Relaxed surfaces of YAsP4 (P21/m)

Miller indices refer to the conventional cell with roughly a = 5.0 Å, b = 9.6 Å, c = 5.4 Å, beta = 101.6°. A slab's termination, or an adsorbate's site, needn't be the most stable one. Unless it was free, the lattice is the bulk crystal's, which may come from another functional.

A (100) slab (4 As, 16 P and 4 Y atoms), relaxed in r2SCAN+rVV10 with the first 12 atoms held:
24
Lattice="5.4008 0 0 0 9.529 0 0 0 24.9024" pbc="T T F"
P 2.843 5.609 10.597
P 2.843 8.685 10.597
P 0.817 5.012 11.054
P 0.817 9.282 11.054
As 3.563 2.382 11.177
Y 4.576 7.147 12.389
Y 0.825 2.382 12.514
As 1.837 7.147 13.726
P 4.584 0.247 13.848
P 4.584 4.517 13.848
P 2.558 0.844 14.305
P 2.558 3.92 14.305
P 0.14 4.819 8.912
P 0.14 9.474 8.912
As 3.171 7.147 8.981
Y 1.314 2.382 9.261
P 3.64 0.801 9.406
P 3.64 3.963 9.406
P 1.761 5.566 15.496
P 1.761 8.728 15.496
Y 4.087 7.147 15.641
As 2.23 2.382 15.921
P 5.261 0.055 15.991
P 5.261 4.71 15.991

A (100) slab (4 As, 16 P and 4 Y atoms), relaxed in r2SCAN+rVV10 with the first 16 atoms held:
24
Lattice="5.4008 0 0 0 9.529 0 0 0 24.9024" pbc="T T F"
P 0.14 4.819 7.662
As 3.171 7.147 7.731
P 0.14 9.474 7.662
Y 1.314 2.382 8.011
P 3.64 0.801 8.156
P 3.64 3.963 8.156
P 2.843 5.609 9.347
P 2.843 8.685 9.347
P 0.817 5.012 9.804
P 0.817 9.282 9.804
As 3.563 2.382 9.927
Y 4.576 7.147 11.139
Y 0.825 2.382 11.264
As 1.837 7.147 12.476
P 4.584 0.247 12.598
P 4.584 4.517 12.598
P 2.519 0.82 12.835
P 2.519 3.944 12.835
P 1.771 5.519 14.176
P 1.771 8.775 14.176
As 1.93 2.382 14.362
Y 4.088 7.147 14.378
P 5.261 0.064 14.731
P 5.261 4.7 14.731

A (100) slab with O added as an adsorbate (4 As, 1 O, 16 P and 4 Y atoms), relaxed in r2SCAN+rVV10 with the first 16 atoms held:
25
Lattice="5.4008 0 0 0 9.529 0 0 0 24.9024" pbc="T T F"
P 0.14 4.819 7.662
As 3.171 7.147 7.731
P 0.14 9.474 7.662
Y 1.314 2.382 8.011
P 3.64 0.801 8.156
P 3.64 3.963 8.156
P 2.843 5.609 9.347
P 2.843 8.685 9.347
P 0.817 5.012 9.804
P 0.817 9.282 9.804
As 3.563 2.382 9.927
Y 4.576 7.147 11.139
Y 0.825 2.382 11.264
As 1.837 7.147 12.476
P 4.584 0.247 12.598
P 4.584 4.517 12.598
P 2.545 0.885 12.831
P 2.513 3.966 12.814
P 1.655 8.849 14.062
P 1.771 5.508 14.187
As 1.915 2.422 14.364
Y 4.119 7.137 14.461
P 5.231 0.119 14.743
P 5.279 4.656 14.735
O 2.528 8.405 15.263

A (100) slab with S added as an adsorbate (4 As, 16 P, 1 S and 4 Y atoms), relaxed in r2SCAN+rVV10 with the first 16 atoms held:
25
Lattice="5.4008 0 0 0 9.529 0 0 0 24.9024" pbc="T T F"
P 0.14 4.819 7.662
As 3.171 7.147 7.731
P 0.14 9.474 7.662
Y 1.314 2.382 8.011
P 3.64 0.801 8.156
P 3.64 3.963 8.156
P 2.843 5.609 9.347
P 2.843 8.685 9.347
P 0.817 5.012 9.804
P 0.817 9.282 9.804
As 3.563 2.382 9.927
Y 4.576 7.147 11.139
Y 0.825 2.382 11.264
As 1.837 7.147 12.476
P 4.584 0.247 12.598
P 4.584 4.517 12.598
P 2.605 3.833 13.037
P 2.456 0.802 13.057
P 1.87 5.534 14.206
P 1.424 8.746 14.208
P 5.046 1.118 14.578
Y 4.171 7.722 14.56
P 5.233 5.055 14.691
As 2.933 2.24 14.793
S 2.152 8.383 16.102

A (100) slab with S added as an adsorbate (4 As, 16 P, 1 S and 4 Y atoms, net moment 2 μB), relaxed in r2SCAN+rVV10 with the first 16 atoms held:
25
Lattice="5.4008 0 0 0 9.529 0 0 0 24.9024" pbc="T T F"
P 0.14 4.819 7.662
As 3.171 7.147 7.731
P 0.14 9.474 7.662
Y 1.314 2.382 8.011
P 3.64 0.801 8.156
P 3.64 3.963 8.156
P 2.843 5.609 9.347
P 2.843 8.685 9.347
P 0.817 5.012 9.804
P 0.817 9.282 9.804
As 3.563 2.382 9.927
Y 4.576 7.147 11.139
Y 0.825 2.382 11.264
As 1.837 7.147 12.476
P 4.584 0.247 12.598
P 4.584 4.517 12.598
P 2.523 0.823 12.886
P 2.518 3.949 12.885
P 1.817 5.574 14.169
P 1.819 8.724 14.164
As 2.083 2.385 14.494
P 5.185 4.954 14.639
P 5.195 9.367 14.642
Y 3.618 7.155 15.796
S 1.022 7.159 16.638

A (100) slab with S added as an adsorbate (4 As, 16 P, 1 S and 4 Y atoms), relaxed in r2SCAN+rVV10 with the first 16 atoms held:
25
Lattice="5.4008 0 0 0 9.529 0 0 0 24.9024" pbc="T T F"
P 0.14 4.819 7.662
As 3.171 7.147 7.731
P 0.14 9.474 7.662
Y 1.314 2.382 8.011
P 3.64 0.801 8.156
P 3.64 3.963 8.156
P 2.843 5.609 9.347
P 2.843 8.685 9.347
P 0.817 5.012 9.804
P 0.817 9.282 9.804
As 3.563 2.382 9.927
Y 4.576 7.147 11.139
Y 0.825 2.382 11.264
As 1.837 7.147 12.476
P 4.584 0.247 12.598
P 4.584 4.517 12.598
P 2.511 3.951 12.813
P 2.539 0.83 12.879
P 1.697 5.492 14.186
P 1.879 8.744 14.175
As 1.972 2.416 14.393
Y 4.023 6.899 14.433
P 5.269 4.532 14.737
P 5.188 9.304 14.72
S 5.103 1.097 16.169

A (100) slab with S added as an adsorbate (4 As, 16 P, 1 S and 4 Y atoms), relaxed in r2SCAN+rVV10 with the first 16 atoms held:
25
Lattice="5.4008 0 0 0 9.529 0 0 0 24.9024" pbc="T T F"
P 0.14 4.819 7.662
As 3.171 7.147 7.731
P 0.14 9.474 7.662
Y 1.314 2.382 8.011
P 3.64 0.801 8.156
P 3.64 3.963 8.156
P 2.843 5.609 9.347
P 2.843 8.685 9.347
P 0.817 5.012 9.804
P 0.817 9.282 9.804
As 3.563 2.382 9.927
Y 4.576 7.147 11.139
Y 0.825 2.382 11.264
As 1.837 7.147 12.476
P 4.584 0.247 12.598
P 4.584 4.517 12.598
P 2.539 0.847 12.943
P 2.536 3.923 12.941
P 1.777 5.554 14.189
P 1.78 8.744 14.188
Y 4.103 7.147 14.418
As 2.015 2.388 14.716
P 5.298 0.055 14.766
P 5.297 4.707 14.768
S 3.498 2.401 16.188

A (100) slab (4 As, 16 P and 4 Y atoms), relaxed in r2SCAN+rVV10 with the first 16 atoms held:
24
Lattice="5.4008 0 0 0 9.529 0 0 0 24.9024" pbc="T T F"
P 0.14 4.819 7.662
As 3.171 7.147 7.731
P 0.14 9.474 7.662
Y 1.314 2.382 8.011
P 3.64 0.801 8.156
P 3.64 3.963 8.156
P 2.843 5.609 9.347
P 2.843 8.685 9.347
P 0.817 5.012 9.804
P 0.817 9.282 9.804
As 3.563 2.382 9.927
Y 4.576 7.147 11.139
Y 0.825 2.382 11.264
As 1.837 7.147 12.476
P 4.584 0.247 12.598
P 4.584 4.517 12.598
P 2.419 0.744 13.047
P 2.615 3.831 13.074
P 1.891 5.556 14.235
P 1.677 8.611 14.274
Y 4.284 7.78 14.511
P 5.037 1.108 14.607
P 5.247 5.076 14.688
As 2.92 2.182 14.787
